Relaxed crystal structures

BaInF5 (P21/c), relaxed in r2SCAN:
{"group": "P2_1/c", "cell": {"a": 7.588, "b": 7.707, "c": 15.619, "beta": 95.66}, "sites": [["Ba", "4e", 0.003, 0.1484, 0.363], ["Ba", "4e", 0.303, 0.6547, 0.4131], ["In", "4e", 0.1923, 0.1806, 0.1247], ["In", "4e", 0.4947, 0.1196, 0.3378], ["F", "4e", 0.0073, 0.5165, 0.604], ["F", "4e", 0.0243, 0.2006, 0.705], ["F", "4e", 0.0392, 0.1705, 0.5357], ["F", "4e", 0.3107, 0.6588, 0.2428], ["F", "4e", 0.3102, 0.5022, 0.907], ["F", "4e", 0.3109, 0.6999, 0.0693], ["F", "4e", 0.3165, 0.0455, 0.2301], ["F", "4e", 0.3314, 0.1707, 0.8487], ["F", "4e", 0.3555, 0.0804, 0.0401], ["F", "4e", 0.3984, 0.1386, 0.6499]]}

BaPbF6 (R-3m), relaxed in r2SCAN:
{"group": "R-3m", "cell": {"a": 7.609, "c": 7.591}, "sites": [["Ba", "3b", 0, 0, 0.5], ["Pb", "3a", 0, 0, 0], ["F", "18h", 0.1212, 0.8788, 0.174]]}

BaVF7 (Pa-3), relaxed in r2SCAN:
{"group": "Pa-3", "cell": {"a": 9.722}, "sites": [["Ba", "4a", 0, 0, 0], ["Ba", "4b", 0.5, 0.5, 0.5], ["V", "8c", 0.2205, 0.2205, 0.2205], ["F", "8c", 0.328, 0.328, 0.328], ["F", "24d", 0.1171, 0.2531, 0.0548], ["F", "24d", 0.3551, 0.2707, 0.1027]]}

Ba25PbF54 (Imm2), relaxed in r2SCAN:
{"group": "Imm2", "cell": {"a": 13.121, "b": 18.462, "c": 13.161}, "sites": [["Ba", "2a", 0, 0, 0], ["Ba", "4c", 0.3315, 0, 0.3272], ["Ba", "4c", 0.3339, 0, 0.6635], ["Ba", "4c", 0.3338, 0, 0.9942], ["Ba", "4d", 0, 0.3317, 0.6611], ["Ba", "4d", 0, 0.3327, 0.3286], ["Ba", "4d", 0, 0.3337, 0.9958], ["Ba", "8e", 0.1654, 0.1629, 0.4929], ["Ba", "8e", 0.1658, 0.1659, 0.1623], ["Ba", "8e", 0.1684, 0.1676, 0.8297], ["Pb", "2a", 0, 0, 0.6678], ["F", "4d", 0, 0.0701, 0.8035], ["F", "4d", 0, 0.0726, 0.5408], ["F", "4d", 0, 0.0949, 0.1376], ["F", "4d", 0, 0.2456, 0.494], ["F", "4d", 0, 0.2461, 0.8298], ["F", "4d", 0, 0.2534, 0.1624], ["F", "4d", 0, 0.4155, 0.4935], ["F", "4d", 0, 0.4146, 0.8285], ["F", "4d", 0, 0.418, 0.1634], ["F", "8e", 0.1447, 0.0695, 0.6696], ["F", "8e", 0.1639, 0.416, 0.6571], ["F", "8e", 0.1664, 0.252, 0.3305], ["F", "8e", 0.1672, 0.0831, 0.9894], ["F", "8e", 0.1666, 0.245, 0.6612], ["F", "8e", 0.1673, 0.4172, 0.0025], ["F", "8e", 0.168, 0.4162, 0.3254], ["F", "8e", 0.169, 0.2517, 0.9933], ["F", "8e", 0.1869, 0.0937, 0.3284]]}

Ba25SnF54 (P1), relaxed in r2SCAN:
{"group": "P1", "cell": {"a": 13.055, "b": 13.182, "c": 13.152, "alpha": 60.02, "beta": 59.82, "gamma": 60.31}, "sites": [["Sn", "1a", 0.0083, -0.0289, -0.0022], ["Ba", "1a", -0.0008, -0.0001, 0.6625], ["Ba", "1a", -0.0069, 0.3342, 0.0014], ["Ba", "1a", 0.0004, 0.329, 0.3341], ["Ba", "1a", -0.0042, 0.3409, 0.6661], ["Ba", "1a", 0.0021, 0.6565, 0], ["Ba", "1a", 0.003, 0.665, 0.334], ["Ba", "1a", 0, 0.6703, 0.6629], ["Ba", "1a", 0.3263, -0.0016, 0.0064], ["Ba", "1a", 0.3321, -0.0004, 0.3332], ["Ba", "1a", 0.3347, -0.0006, 0.6654], ["Ba", "1a", 0.3341, 0.3301, 0.0003], ["Ba", "1a", 0.3348, 0.3311, 0.3324], ["Ba", "1a", 0.3319, 0.3325, 0.6677], ["Ba", "1a", 0.3371, 0.6595, -0.0009], ["Ba", "1a", 0.3311, 0.6689, 0.3337], ["Ba", "1a", 0.3336, 0.6663, 0.667], ["Ba", "1a", 0.6658, 0.0006, -0.0021], ["Ba", "1a", 0.6721, 0.001, 0.3354], ["Ba", "1a", 0.6674, 0.0005, 0.6659], ["Ba", "1a", 0.6688, 0.3389, -0.006], ["Ba", "1a", 0.6681, 0.3322, 0.3343], ["Ba", "1a", 0.666, 0.3342, 0.6668], ["Ba", "1a", 0.6643, 0.6684, -0.0004], ["Ba", "1a", 0.6683, 0.6687, 0.3316], ["Ba", "1a", 0.6659, 0.6683, 0.6652], ["F", "1a", 0.0473, 0.0773, 0.0315], ["F", "1a", 0.0951, 0.0933, 0.4302], ["F", "1a", 0.0514, 0.0726, 0.8117], ["F", "1a", 0.0874, 0.4162, 0.0807], ["F", "1a", 0.0841, 0.4198, 0.4138], ["F", "1a", 0.0882, 0.4213, 0.7447], ["F", "1a", 0.0805, 0.7747, 0.0632], ["F", "1a", 0.0915, 0.7226, 0.4235], ["F", "1a", 0.0837, 0.75, 0.7549], ["F", "1a", 0.4193, 0.0836, 0.0787], ["F", "1a", 0.421, 0.0805, 0.4187], ["F", "1a", 0.4092, 0.0771, 0.7576], ["F", "1a", 0.4158, 0.417, 0.0815], ["F", "1a", 0.4142, 0.4147, 0.4176], ["F", "1a", 0.4149, 0.4157, 0.7526], ["F", "1a", 0.4122, 0.7536, 0.0741], ["F", "1a", 0.4194, 0.7515, 0.4189], ["F", "1a", 0.4137, 0.7537, 0.7531], ["F", "1a", 0.8256, 0.0853, 0.0226], ["F", "1a", 0.7191, 0.094, 0.4275], ["F", "1a", 0.7496, 0.084, 0.7555], ["F", "1a", 0.7386, 0.424, 0.0865], ["F", "1a", 0.7476, 0.4209, 0.4197], ["F", "1a", 0.743, 0.4235, 0.7445], ["F", "1a", 0.7535, 0.7553, 0.0769], ["F", "1a", 0.7535, 0.7549, 0.4137], ["F", "1a", 0.7446, 0.7498, 0.7517], ["F", "1a", 0.2552, 0.2497, 0.2464], ["F", "1a", 0.2456, 0.2429, 0.5872], ["F", "1a", 0.2442, 0.2424, 0.9235], ["F", "1a", 0.2517, 0.5817, 0.2431], ["F", "1a", 0.2548, 0.5821, 0.5845], ["F", "1a", 0.2502, 0.5809, 0.9188], ["F", "1a", 0.2788, 0.9072, 0.2391], ["F", "1a", 0.2488, 0.9163, 0.5914], ["F", "1a", 0.2065, 0.9152, 0.9284], ["F", "1a", 0.5877, 0.2441, 0.2402], ["F", "1a", 0.5804, 0.2502, 0.5892], ["F", "1a", 0.5866, 0.2445, 0.922], ["F", "1a", 0.5831, 0.588, 0.2491], ["F", "1a", 0.5828, 0.5861, 0.5815], ["F", "1a", 0.5821, 0.5839, 0.915], ["F", "1a", 0.5926, 0.9248, 0.2421], ["F", "1a", 0.5798, 0.916, 0.5832], ["F", "1a", 0.5766, 0.9199, 0.9214], ["F", "1a", 0.9076, 0.2784, 0.2388], ["F", "1a", 0.9172, 0.2477, 0.5906], ["F", "1a", 0.8998, 0.303, 0.8961], ["F", "1a", 0.921, 0.5853, 0.246], ["F", "1a", 0.9134, 0.5839, 0.5818], ["F", "1a", 0.9153, 0.5812, 0.9181], ["F", "1a", 0.9235, 0.9133, 0.1864], ["F", "1a", 0.9048, 0.9065, 0.6187], ["F", "1a", 0.9398, 0.9096, 0.9343]]}

Ba25TiF54 (P1), relaxed in r2SCAN:
{"group": "P1", "cell": {"a": 13.055, "b": 13.177, "c": 13.15, "alpha": 59.91, "beta": 59.81, "gamma": 60.21}, "sites": [["Ti", "1a", 0.0073, 0.968, 0.9949], ["Ba", "1a", -0.0009, -0.0004, 0.6649], ["Ba", "1a", 0.9931, 0.3368, 0.0016], ["Ba", "1a", 0.0005, 0.3295, 0.3346], ["Ba", "1a", 0.9956, 0.341, 0.6666], ["Ba", "1a", 0.0021, 0.6584, -0.0004], ["Ba", "1a", 0.0019, 0.6678, 0.3322], ["Ba", "1a", 0.0003, 0.6708, 0.6621], ["Ba", "1a", 0.3297, 0.9976, 0.0057], ["Ba", "1a", 0.3317, -0.0001, 0.3337], ["Ba", "1a", 0.3316, -0.0007, 0.6688], ["Ba", "1a", 0.3346, 0.3303, 0.0007], ["Ba", "1a", 0.3343, 0.332, 0.3325], ["Ba", "1a", 0.3322, 0.3326, 0.6677], ["Ba", "1a", 0.3361, 0.6621, -0.0015], ["Ba", "1a", 0.3307, 0.6695, 0.3336], ["Ba", "1a", 0.3338, 0.6663, 0.667], ["Ba", "1a", 0.6691, 0.0001, 0.9979], ["Ba", "1a", 0.669, 0.0005, 0.3386], ["Ba", "1a", 0.6678, 0.0005, 0.6662], ["Ba", "1a", 0.6697, 0.3386, 0.9941], ["Ba", "1a", 0.6685, 0.3318, 0.3348], ["Ba", "1a", 0.6661, 0.3341, 0.6671], ["Ba", "1a", 0.6649, 0.6681, 0], ["Ba", "1a", 0.6682, 0.6689, 0.3318], ["Ba", "1a", 0.6659, 0.668, 0.666], ["F", "1a", 0.0325, 0.07, 0.0321], ["F", "1a", 0.0948, 0.0936, 0.4315], ["F", "1a", 0.0507, 0.0654, 0.8166], ["F", "1a", 0.0877, 0.4169, 0.0809], ["F", "1a", 0.0835, 0.4219, 0.4134], ["F", "1a", 0.0896, 0.422, 0.7441], ["F", "1a", 0.0807, 0.7823, 0.0571], ["F", "1a", 0.0902, 0.7254, 0.4218], ["F", "1a", 0.0845, 0.7492, 0.7544], ["F", "1a", 0.4208, 0.0832, 0.0786], ["F", "1a", 0.4193, 0.0809, 0.4204], ["F", "1a", 0.4096, 0.0774, 0.7577], ["F", "1a", 0.4158, 0.4181, 0.0815], ["F", "1a", 0.4142, 0.4148, 0.4174], ["F", "1a", 0.4148, 0.4153, 0.7532], ["F", "1a", 0.413, 0.7536, 0.0744], ["F", "1a", 0.4192, 0.7517, 0.4187], ["F", "1a", 0.4137, 0.7536, 0.7532], ["F", "1a", 0.84, 0.0872, 0.003], ["F", "1a", 0.7205, 0.0928, 0.4274], ["F", "1a", 0.7492, 0.0845, 0.7556], ["F", "1a", 0.7384, 0.4239, 0.0881], ["F", "1a", 0.7478, 0.4209, 0.4198], ["F", "1a", 0.7428, 0.4234, 0.7447], ["F", "1a", 0.7532, 0.7545, 0.0779], ["F", "1a", 0.7528, 0.755, 0.4148], ["F", "1a", 0.7451, 0.7495, 0.7518], ["F", "1a", 0.2551, 0.2502, 0.2466], ["F", "1a", 0.2449, 0.2434, 0.588], ["F", "1a", 0.2435, 0.2416, 0.9248], ["F", "1a", 0.2502, 0.5836, 0.2426], ["F", "1a", 0.2551, 0.5826, 0.5837], ["F", "1a", 0.2503, 0.5815, 0.9192], ["F", "1a", 0.2776, 0.9085, 0.239], ["F", "1a", 0.249, 0.916, 0.5918], ["F", "1a", 0.2022, 0.9194, 0.9295], ["F", "1a", 0.5879, 0.2434, 0.2404], ["F", "1a", 0.5807, 0.2503, 0.589], ["F", "1a", 0.587, 0.2445, 0.9228], ["F", "1a", 0.5828, 0.588, 0.2498], ["F", "1a", 0.5828, 0.5862, 0.5816], ["F", "1a", 0.5817, 0.584, 0.9158], ["F", "1a", 0.592, 0.9254, 0.2426], ["F", "1a", 0.5781, 0.9162, 0.5852], ["F", "1a", 0.5782, 0.9198, 0.9216], ["F", "1a", 0.9085, 0.2779, 0.2392], ["F", "1a", 0.9173, 0.2483, 0.5911], ["F", "1a", 0.8981, 0.3129, 0.8939], ["F", "1a", 0.9212, 0.5864, 0.2458], ["F", "1a", 0.9139, 0.5846, 0.5806], ["F", "1a", 0.9158, 0.5821, 0.9181], ["F", "1a", 0.9129, 0.9149, 0.1724], ["F", "1a", 0.905, 0.9069, 0.6194], ["F", "1a", 0.9398, 0.9077, 0.9343]]}

Tl2Ba21F48 (Cmmm), relaxed in r2SCAN:
{"group": "Cmmm", "cell": {"a": 17.427, "b": 12.188, "c": 13.045}, "sites": [["Tl", "4g", 0.255, 0, 0], ["Ba", "2b", 0.5, 0, 0], ["Ba", "4k", 0, 0, 0.328], ["Ba", "4l", 0, 0.5, 0.3292], ["Ba", "8o", 0.2534, 0, 0.331], ["Ba", "16r", 0.126, 0.2425, 0.1621], ["Ba", "8q", 0.1246, 0.2481, 0.5], ["F", "8p", 0.1577, 0.1164, 0], ["F", "8p", 0.3617, 0.1109, 0], ["F", "16r", 0.1296, 0.1245, 0.3312], ["F", "16r", 0.3761, 0.1287, 0.329], ["F", "8n", 0, 0.1383, 0.179], ["F", "8n", 0, 0.3727, 0.1583], ["F", "16r", 0.2557, 0.1128, 0.1539], ["F", "4j", 0, 0.1241, 0.5], ["F", "4j", 0, 0.3769, 0.5], ["F", "8q", 0.2521, 0.1246, 0.5]]}

Tl2Ba21F48 (Immm), relaxed in r2SCAN:
{"group": "Immm", "cell": {"a": 24.707, "b": 18.097, "c": 6.178}, "sites": [["Tl", "4f", 0.3719, 0.5, 0], ["Ba", "4e", 0.2517, 0, 0], ["Ba", "2b", 0.5, 0, 0], ["Ba", "4g", 0, 0.3267, 0], ["Ba", "8n", 0.2493, 0.3336, 0], ["Ba", "4h", 0, 0.1479, 0.5], ["Ba", "8n", 0.124, 0.1567, 0], ["Ba", "8n", 0.3772, 0.1733, 0], ["Ba", "4f", 0.1238, 0.5, 0], ["F", "16o", 0.0778, 0.075, 0.2902], ["F", "16o", 0.1865, 0.0738, 0.2755], ["F", "16o", 0.0611, 0.2408, 0.2497], ["F", "16o", 0.1874, 0.2457, 0.2455], ["F", "16o", 0.0622, 0.4139, 0.2497], ["F", "16o", 0.1865, 0.4149, 0.254]]}

TlBaF5 (R-3), relaxed in r2SCAN:
{"group": "R-3", "cell": {"a": 14.919, "c": 10.397}, "sites": [["Tl", "18f", 0.1872, 0.0517, 0.1761], ["Ba", "18f", 0.092, 0.3222, 0.5104], ["F", "18f", 0.3515, 0.1076, 0.0987], ["F", "18f", 0.1954, 0.054, 0.3841], ["F", "18f", 0.2681, 0.3637, 0.4161], ["F", "18f", 0.2105, 0.1614, 0.9957], ["F", "18f", 0.2369, 0.5366, 0.4544]]}

TlBa2F7 (R-3), relaxed in r2SCAN:
{"group": "R-3", "cell": {"a": 18.217, "c": 10.59}, "sites": [["Tl", "18f", 0.1301, 0.1469, 0.173], ["Ba", "18f", 0.1556, 0.8988, 0.4993], ["Ba", "18f", 0.4366, 0.0717, 0.48], ["F", "18f", 0.1283, 0.147, 0.3807], ["F", "18f", 0.2411, 0.2714, 0.104], ["F", "18f", 0.2583, 0.1619, 0.2467], ["F", "18f", 0.1121, 0.2588, 0.2445], ["F", "18f", 0.0759, 0.184, 0.0003], ["F", "18f", 0.988, 0.0871, 0.2019], ["F", "18f", 0.5783, 0.9484, 0.2631]]}

TlBa2F7 (P21/c), relaxed in r2SCAN:
{"group": "P2_1/c", "cell": {"a": 5.733, "b": 13.066, "c": 8.804, "beta": 90.54}, "sites": [["Tl", "4e", 0.2237, 0.1237, 0.2119], ["Ba", "4e", 0.257, 0.0623, 0.6752], ["Ba", "4e", 0.2592, 0.7206, 0.5549], ["F", "4e", 0.0066, 0.1049, 0.4217], ["F", "4e", 0.0074, 0.233, 0.6983], ["F", "4e", 0.1239, 0.5729, 0.3739], ["F", "4e", 0.291, 0.14, 0.968], ["F", "4e", 0.2865, 0.5425, 0.7206], ["F", "4e", 0.482, 0.1043, 0.4049], ["F", "4e", 0.4816, 0.2468, 0.6933]]}

TlBa2F7 (P212121), relaxed in r2SCAN:
{"group": "P2_12_12_1", "cell": {"a": 8.831, "b": 5.683, "c": 13.096}, "sites": [["Tl", "4a", 0.2107, 0.2275, 0.3741], ["Ba", "4a", 0.6742, 0.2461, 0.3128], ["Ba", "4a", 0.5566, 0.2471, 0.97], ["F", "4a", 0.42, 0.0044, 0.3542], ["F", "4a", 0.4037, 0.4819, 0.3549], ["F", "4a", 0.6924, 0.493, 0.4832], ["F", "4a", 0.6941, 0.0145, 0.497], ["F", "4a", 0.3746, 0.1214, 0.8217], ["F", "4a", 0.9659, 0.2814, 0.3952], ["F", "4a", 0.7205, 0.2127, 0.7922]]}

TlBa3F9 (R-3m), relaxed in r2SCAN:
{"group": "R-3m", "cell": {"a": 21.212, "c": 10.594}, "sites": [["Tl", "18h", 0.9314, 0.0686, 0.1711], ["Ba", "18g", 0.1944, 0, 0.5], ["Ba", "18g", 0.399, 0, 0.5], ["Ba", "18h", 0.1253, 0.8747, 0.1566], ["F", "18h", 0.9302, 0.0698, 0.3789], ["F", "18h", 0.8722, 0.1278, 0.0981], ["F", "36i", 0.1973, 0.0075, 0.2437], ["F", "18f", 0.1376, 0, 0], ["F", "18h", 0.0467, 0.9533, 0.2026], ["F", "36i", 0.4024, 0.9998, 0.2508], ["F", "18h", 0.2005, 0.7995, 0.2584]]}

Tl3Ba7F23 (P-3), relaxed in r2SCAN:
{"group": "P-3", "cell": {"a": 11.121, "c": 10.597}, "sites": [["Tl", "6g", 0.2003, 0.2482, 0.1727], ["Ba", "6g", 0.2803, 0.8609, 0.5036], ["Ba", "6g", 0.6475, 0.5548, 0.1522], ["Ba", "2d", "1/3", "2/3", 0.1671], ["F", "6g", 0.2003, 0.2508, 0.3811], ["F", "6g", 0.3732, 0.4614, 0.0962], ["F", "6g", 0.418, 0.296, 0.2406], ["F", "6g", 0.1521, 0.4176, 0.2443], ["F", "6g", 0.1021, 0.2974, 0.0024], ["F", "6g", 0.8662, 0.8316, 0.2031], ["F", "6g", 0.6199, 0.5254, 0.4051], ["F", "2d", "1/3", "2/3", 0.4174], ["F", "2d", "1/3", "2/3", 0.9186]]}

Tl6AgBa14F46 (P-3), relaxed in r2SCAN:
{"group": "P-3", "cell": {"a": 11.122, "c": 10.576}, "sites": [["Ag", "1b", 0, 0, 0.5], ["Tl", "6g", 0.2004, 0.2477, 0.1737], ["Ba", "6g", 0.2805, 0.8606, 0.5036], ["Ba", "6g", 0.6493, 0.5577, 0.1517], ["Ba", "2d", "1/3", "2/3", 0.1653], ["F", "6g", 0.182, 0.2274, 0.394], ["F", "6g", 0.3788, 0.4671, 0.0957], ["F", "6g", 0.4156, 0.2974, 0.2457], ["F", "6g", 0.1563, 0.4167, 0.2499], ["F", "6g", 0.1031, 0.3007, 0.0021], ["F", "6g", 0.8654, 0.8317, 0.2047], ["F", "6g", 0.6202, 0.5263, 0.4059], ["F", "2d", "1/3", "2/3", 0.4174], ["F", "2d", "1/3", "2/3", 0.9143]]}

TlBa2F7 (R-3), relaxed in SCAN:
{"group": "R-3", "cell": {"a": 18.179, "c": 10.57}, "sites": [["Tl", "18f", 0.1302, 0.1469, 0.1724], ["Ba", "18f", 0.1556, 0.899, 0.4991], ["Ba", "18f", 0.4361, 0.0712, 0.4801], ["F", "18f", 0.1283, 0.1469, 0.3805], ["F", "18f", 0.2416, 0.2718, 0.104], ["F", "18f", 0.2583, 0.1618, 0.2468], ["F", "18f", 0.1122, 0.2589, 0.2445], ["F", "18f", 0.0762, 0.1847, 0.0001], ["F", "18f", 0.9882, 0.0874, 0.2011], ["F", "18f", 0.5782, 0.9483, 0.2634]]}
